Relaxed structures: P6/mmm HfB2(0001) on P63mc AlN(0001)B

4 cells of HfB2(0001) on 4 of AlN(0001)B, with [2-1-10] along [11-20]; the film is strained by −1.0% and −1.0% in the plane and +0.7% along its normal. The learned potential PET-MAD placed the film on the substrate, for up to three pairs of terminations. DFT then relaxed up to 6 Å on each side of the interface, with the rest of the substrate held and the rest of the film rigid, and the same atoms of each slab alone.

The interface (36 Al, 32 B, 16 Hf and 36 N atoms), relaxed in r2SCAN+rVV10:
120
Lattice="6.2031 0 0 3.1016 5.3721 0 0 0 50.4" pbc="T T F"
N 3.1 5.369 7.481
Al 1.361 0.788 8.565
Al 4.839 0.787 8.564
Al 3.099 3.798 8.565
N 3.099 1.789 8.929
Al 6.2 3.582 9.191
N 6.2 1.818 9.398
N 4.672 4.463 9.4
N 7.728 4.463 9.399
Al 3.1 1.791 11.04
Al 6.202 1.767 11.264
Al 4.63 4.489 11.266
Al 7.775 4.49 11.266
N 1.576 0.911 11.79
N 4.624 0.911 11.79
N 3.1 3.551 11.79
N 6.202 3.581 11.807
Al 1.551 0.895 13.693
Al 4.652 0.895 13.693
Al 3.102 3.581 13.693
Al 6.203 3.581 13.693
N 3.102 1.791 14.281
N 6.203 1.791 14.281
N 4.652 4.477 14.281
N 7.754 4.477 14.281
Al 3.102 1.791 16.178
Al 6.203 1.791 16.178
Al 4.652 4.477 16.178
Al 7.754 4.477 16.178
N 1.551 0.895 16.767
N 4.652 0.895 16.767
N 3.102 3.581 16.767
N 6.203 3.581 16.767
Al 1.551 0.895 18.664
Al 4.652 0.895 18.664
Al 3.102 3.581 18.664
Al 6.203 3.581 18.664
N 3.102 1.791 19.253
N 6.203 1.791 19.253
N 4.652 4.477 19.253
N 7.754 4.477 19.253
Al 3.102 1.791 21.15
Al 6.203 1.791 21.15
Al 4.652 4.477 21.15
Al 7.754 4.477 21.15
N 1.551 0.895 21.739
N 4.652 0.895 21.739
N 3.102 3.581 21.739
N 6.203 3.581 21.739
Al 1.551 0.895 23.636
Al 4.652 0.895 23.636
Al 3.102 3.581 23.636
Al 6.203 3.581 23.636
N 3.102 1.791 24.235
N 6.202 1.792 24.238
N 4.653 4.476 24.238
N 7.754 4.477 24.236
Al 3.107 1.794 26.126
Al 6.198 1.796 26.13
Al 4.654 4.47 26.13
Al 7.756 4.478 26.128
N 1.551 0.896 26.703
N 4.652 0.896 26.723
N 3.102 3.581 26.723
N 6.208 3.584 26.73
Al 4.645 0.814 28.625
Al 1.549 0.895 28.559
Al 3.027 3.617 28.625
Al 6.276 3.624 28.634
N 3.095 1.787 29.25
N 6.203 1.784 29.243
N 4.646 4.481 29.243
Hf 3.089 0.001 30.906
Hf 1.545 2.676 30.906
Hf 4.647 2.684 30.91
Hf 9.299 5.37 30.903
B 1.543 0.892 32.598
B 4.646 0.893 32.63
B 3.101 1.791 32.619
B 6.191 1.79 32.617
B 3.095 3.579 32.63
B 6.197 3.579 32.631
B 4.645 4.468 32.617
B 7.747 4.473 32.602
Hf 4.645 2.683 34.365
Hf 7.747 2.685 34.361
Hf 6.198 5.368 34.361
Hf 9.296 5.368 34.362
B 1.545 0.893 36.105
B 4.646 0.893 36.105
B 3.095 1.788 36.105
B 6.197 1.788 36.105
B 3.095 3.579 36.105
B 6.197 3.579 36.105
B 4.646 4.474 36.105
B 7.748 4.474 36.105
Hf 4.646 2.683 37.856
Hf 7.748 2.683 37.856
Hf 6.197 5.369 37.856
Hf 9.298 5.369 37.856
B 1.545 0.891 39.584
B 4.646 0.891 39.584
B 3.095 1.786 39.583
B 6.197 1.786 39.583
B 3.096 3.577 39.584
B 6.197 3.577 39.584
B 4.646 4.472 39.583
B 7.747 4.472 39.583
Hf 4.645 2.682 41.336
Hf 7.747 2.682 41.336
Hf 6.196 5.368 41.336
Hf 9.298 5.368 41.336
B 1.546 0.889 42.959
B 4.647 0.889 42.959
B 3.099 1.785 42.958
B 6.2 1.785 42.958
B 3.096 3.575 42.959
B 6.198 3.575 42.959
B 4.649 4.471 42.958
B 7.751 4.471 42.958

The strained slab of P6/mmm HfB2(0001) alone (32 B and 16 Hf atoms), relaxed in r2SCAN+rVV10:
48
Lattice="6.2031 0 0 3.1016 5.3721 0 0 0 25.6" pbc="T T F"
Hf 0.003 0.004 6.777
Hf 3.104 0.004 6.777
Hf 1.553 2.691 6.777
Hf 4.655 2.69 6.777
B 1.553 0.899 8.468
B 4.654 0.899 8.468
B 3.105 1.796 8.468
B 6.207 1.796 8.468
B 3.103 3.585 8.468
B 6.205 3.585 8.468
B 4.656 4.482 8.468
B 7.757 4.482 8.468
Hf 0.003 0.004 10.218
Hf 3.104 0.004 10.218
Hf 1.553 2.691 10.218
Hf 4.655 2.691 10.218
B 1.553 0.9 11.96
B 4.655 0.9 11.96
B 3.104 1.795 11.96
B 6.206 1.795 11.96
B 3.104 3.586 11.96
B 6.206 3.586 11.96
B 4.655 4.481 11.96
B 7.757 4.481 11.96
Hf 0.003 0.004 13.711
Hf 3.104 0.004 13.711
Hf 1.553 2.691 13.711
Hf 4.655 2.691 13.711
B 1.554 0.898 15.439
B 4.655 0.898 15.439
B 3.104 1.793 15.439
B 6.206 1.793 15.439
B 3.105 3.584 15.439
B 6.206 3.584 15.439
B 4.655 4.479 15.439
B 7.756 4.479 15.439
Hf 0.002 0.003 17.192
Hf 3.104 0.003 17.192
Hf 1.553 2.689 17.192
Hf 4.654 2.689 17.192
B 1.554 0.896 18.814
B 4.656 0.896 18.814
B 3.107 1.792 18.814
B 6.209 1.792 18.814
B 3.105 3.583 18.814
B 6.207 3.583 18.814
B 4.658 4.478 18.814
B 7.76 4.478 18.814
